Relaxed structures: Fm-3m SrCl2(110) on Aea2 Si2CN4(100)

2 cells of SrCl2(110) on 2 of Si2CN4(100), with [1-10] along [001]; the film is strained by +0.1% and −1.8% in the plane and +1.2% along its normal. The learned potential PET-MAD placed the film on the substrate, for up to three pairs of terminations. DFT then relaxed up to 6 Å on each side of the interface, with the rest of the substrate held and the rest of the film rigid, and the same atoms of each slab alone.

The interface (14 C, 32 Cl, 56 N, 28 Si and 16 Sr atoms), relaxed in r2SCAN+rVV10:
146
Lattice="4.8351 0 0 0 13.9368 0 0 0 50.4" pbc="T T F"
N 4.102 2.68 6.605
N 1.685 9.649 6.605
N 1.886 0.836 7.03
N 4.304 7.804 7.03
Si 2.612 2.332 7.099
N 4.683 5.425 7.092
C 4.548 6.603 7.061
Si 0.195 9.3 7.099
N 2.265 12.393 7.092
C 2.13 13.571 7.061
Si 4.814 3.79 7.621
Si 2.396 10.758 7.621
N 1.663 3.497 7.897
N 4.08 10.465 7.897
N 4.098 3.741 9.237
N 1.68 10.709 9.237
Si 2.419 4.102 9.356
Si 0.001 11.07 9.356
N 2.147 5.763 9.539
N 4.565 12.732 9.539
C 2.201 6.93 9.838
C 4.618 13.898 9.838
N 4.607 1.131 10.125
N 2.189 8.1 10.125
Si 0.004 2.788 10.464
Si 2.422 9.756 10.464
N 1.672 3.189 10.624
N 4.089 10.158 10.624
N 4.098 3.167 11.975
N 1.681 10.136 11.975
Si 2.423 2.816 12.129
Si 0.005 9.784 12.129
N 2.144 1.196 12.514
N 4.561 8.164 12.514
C 2.175 0 12.655
C 4.593 6.968 12.655
N 4.561 5.772 12.796
N 2.144 12.741 12.796
Si 0.005 4.153 13.181
Si 2.423 11.121 13.181
N 1.681 3.801 13.335
N 4.098 10.769 13.335
N 4.098 3.801 14.698
N 1.681 10.769 14.698
Si 2.423 4.153 14.853
Si 0.005 11.121 14.853
N 2.144 5.772 15.237
N 4.561 12.741 15.237
C 4.593 0 15.378
C 2.175 6.968 15.378
N 4.561 1.196 15.519
N 2.144 8.164 15.519
Si 0.005 2.816 15.904
Si 2.423 9.784 15.904
N 1.681 3.167 16.058
N 4.098 10.136 16.058
N 4.098 3.167 17.422
N 1.681 10.136 17.422
Si 2.423 2.816 17.576
Si 0.005 9.784 17.576
N 2.144 1.196 17.96
N 4.561 8.164 17.96
C 2.175 0 18.102
C 4.593 6.968 18.102
N 4.561 5.772 18.243
N 2.144 12.741 18.243
Si 0.005 4.153 18.627
Si 2.423 11.121 18.627
N 1.681 3.801 18.782
N 4.098 10.769 18.782
N 4.056 3.802 20.136
N 1.715 10.751 20.148
Si 2.387 4.191 20.297
Si 0.047 11.156 20.277
N 2.147 5.843 20.642
N 4.662 12.807 20.594
C 4.588 0.039 20.871
C 2.219 7.014 20.916
N 4.459 1.205 21.161
N 2.244 8.187 21.207
Si 4.753 2.861 21.395
Si 2.496 9.854 21.411
N 1.597 3.224 21.495
N 4.18 10.198 21.524
N 3.962 3.342 22.88
N 1.788 10.405 22.9
Si 2.279 3.03 23.071
Si 0.124 10.012 23.069
N 2.659 13.016 23.233
C 2.368 0.233 23.402
N 4.476 6.004 23.45
C 4.739 7.178 23.516
N 2.032 1.387 23.597
N 0.134 8.36 23.617
Si 4.812 4.417 23.917
Si 2.751 11.448 23.903
N 1.507 3.93 24.242
N 4.218 10.829 24.306
Cl 1.905 11.772 25.848
Cl 3.929 4.315 25.933
Sr 1.353 2.315 26.186
Sr 0.284 9.352 26.212
Cl 3.737 0.7 26.341
Cl 2.782 7.756 26.28
Cl 0.962 4.219 28.65
Sr 3.198 6.104 28.739
Cl 0.721 11.172 28.697
Cl 0.712 7.764 28.842
Sr 3.322 13.086 28.784
Cl 0.968 0.791 28.877
Cl 3.26 0.869 31.246
Sr 0.842 2.627 31.246
Cl 3.259 4.385 31.246
Cl 3.26 7.838 31.246
Sr 0.842 9.595 31.246
Cl 3.259 11.353 31.246
Cl 0.842 0.9 33.737
Cl 0.843 4.353 33.738
Sr 3.26 6.111 33.738
Cl 0.842 7.869 33.737
Cl 0.843 11.322 33.738
Sr 3.26 13.079 33.738
Cl 3.26 0.869 36.23
Sr 0.842 2.627 36.229
Cl 3.259 4.385 36.229
Cl 3.26 7.838 36.23
Sr 0.842 9.595 36.229
Cl 3.259 11.353 36.229
Cl 0.842 0.9 38.721
Cl 0.843 4.353 38.721
Sr 3.26 6.111 38.721
Cl 0.842 7.869 38.721
Cl 0.843 11.322 38.721
Sr 3.26 13.079 38.721
Cl 3.259 0.893 41.174
Cl 3.259 4.366 41.176
Cl 3.259 7.861 41.174
Cl 3.259 11.334 41.176
Sr 0.841 2.63 41.335
Sr 0.841 9.598 41.335
Sr 3.256 6.113 43.467
Sr 3.256 13.081 43.467
Cl 0.84 0.856 43.788
Cl 0.841 4.4 43.792
Cl 0.84 7.824 43.788
Cl 0.841 11.368 43.792

The strained slab of Fm-3m SrCl2(110) alone (32 Cl and 16 Sr atoms), relaxed in r2SCAN+rVV10:
48
Lattice="4.8351 0 0 0 13.9368 0 0 0 30.72" pbc="T T F"
Cl 3.262 0.93 6.551
Cl 3.261 4.354 6.555
Cl 3.262 7.898 6.551
Cl 3.261 11.323 6.555
Sr 0.842 2.643 6.877
Sr 0.842 9.611 6.877
Sr 3.262 6.128 9.008
Sr 3.262 13.097 9.008
Cl 0.844 0.896 9.168
Cl 0.844 4.392 9.17
Cl 0.844 7.864 9.168
Cl 0.844 11.36 9.17
Cl 3.263 0.884 11.623
Sr 0.845 2.641 11.623
Cl 3.263 4.399 11.622
Cl 3.263 7.852 11.623
Sr 0.845 9.61 11.623
Cl 3.263 11.367 11.622
Cl 0.845 0.915 14.114
Cl 0.846 4.368 14.114
Sr 3.263 6.125 14.114
Cl 0.845 7.883 14.114
Cl 0.846 11.336 14.114
Sr 3.263 13.094 14.114
Cl 3.263 0.884 16.606
Sr 0.845 2.641 16.606
Cl 3.263 4.399 16.606
Cl 3.263 7.852 16.606
Sr 0.845 9.61 16.606
Cl 3.263 11.367 16.606
Cl 0.845 0.915 19.098
Cl 0.846 4.368 19.098
Sr 3.263 6.125 19.098
Cl 0.845 7.883 19.098
Cl 0.846 11.336 19.098
Sr 3.263 13.094 19.098
Cl 3.262 0.907 21.551
Cl 3.263 4.38 21.552
Cl 3.262 7.875 21.551
Cl 3.263 11.349 21.552
Sr 0.844 2.644 21.711
Sr 0.844 9.612 21.711
Sr 3.259 6.127 23.844
Sr 3.259 13.096 23.844
Cl 0.844 0.87 24.165
Cl 0.844 4.414 24.169
Cl 0.844 7.838 24.165
Cl 0.844 11.383 24.169
